Relaxed structures: P63/mmc Ti2GaN(0001) on P63/mmc Ti(0001)

1 cell of Ti2GaN(0001) on 1 of Ti(0001), with [1-210] along [11-20]; the film is strained by −2.1% and −2.1% in the plane and +1.2% along its normal. The learned potential PET-MAD placed the film on the substrate, for up to three pairs of terminations. DFT then relaxed up to 6 Å on each side of the interface, with the rest of the substrate held and the rest of the film rigid, and the same atoms of each slab alone.

The interface (2 Ga, 2 N and 9 Ti atoms), relaxed in r2SCAN+rVV10:
13
Lattice="2.93 0 0 -1.465 2.5375 0 0 0 35.84" pbc="T T F"
Ti 1.456 0.847 6.562
Ti 0 1.69 8.733
Ti 1.465 0.846 11.092
Ti -0.023 1.706 13.38
Ti 1.442 0.862 15.689
Ti 0.027 1.682 18.083
N -1.44 2.529 19.288
Ti 1.487 0.839 20.449
Ga 0.025 1.685 22.62
Ti 1.487 0.836 24.772
N -1.443 2.529 25.954
Ti 0.023 1.684 27.125
Ga 1.489 0.837 29.302

The strained slab of P63/mmc Ti2GaN(0001) alone (2 Ga, 2 N and 4 Ti atoms), relaxed in r2SCAN+rVV10:
8
Lattice="2.93 0 0 -1.465 2.5375 0 0 0 25.6" pbc="T T F"
Ti 0.006 1.695 7.209
N -0.001 0.008 8.365
Ti 1.459 0.856 9.534
Ga 0.001 1.699 11.713
Ti 1.463 0.851 13.865
N -0.002 0.006 15.046
Ti 0 1.698 16.218
Ga 1.466 0.851 18.395

The interface (2 Ga, 2 N and 9 Ti atoms), relaxed in r2SCAN+rVV10:
13
Lattice="2.93 0 0 -1.465 2.5375 0 0 0 35.84" pbc="T T F"
Ti 1.456 0.847 6.68
Ti 0 1.69 8.851
Ti 1.465 0.846 11.211
Ti 0.004 1.688 13.528
Ti 1.478 0.835 15.763
Ga -1.452 2.525 17.994
Ti 1.48 0.833 20.18
N 0.01 1.681 21.345
Ti -1.46 2.53 22.528
Ga 1.473 0.836 24.698
Ti -1.455 2.526 26.853
N 0.009 1.682 28.029
Ti 1.474 0.832 29.205

The strained slab of P63/mmc Ti2GaN(0001) alone (2 Ga, 2 N and 4 Ti atoms), relaxed in r2SCAN+rVV10:
8
Lattice="2.93 0 0 -1.465 2.5375 0 0 0 25.6" pbc="T T F"
Ga -1.449 2.521 7.18
Ti 1.485 0.826 9.357
N 0.019 1.671 10.555
Ti -1.445 2.517 11.724
Ga 1.48 0.827 13.887
Ti -1.448 2.518 16.041
N 0.016 1.673 17.218
Ti 1.481 0.824 18.394
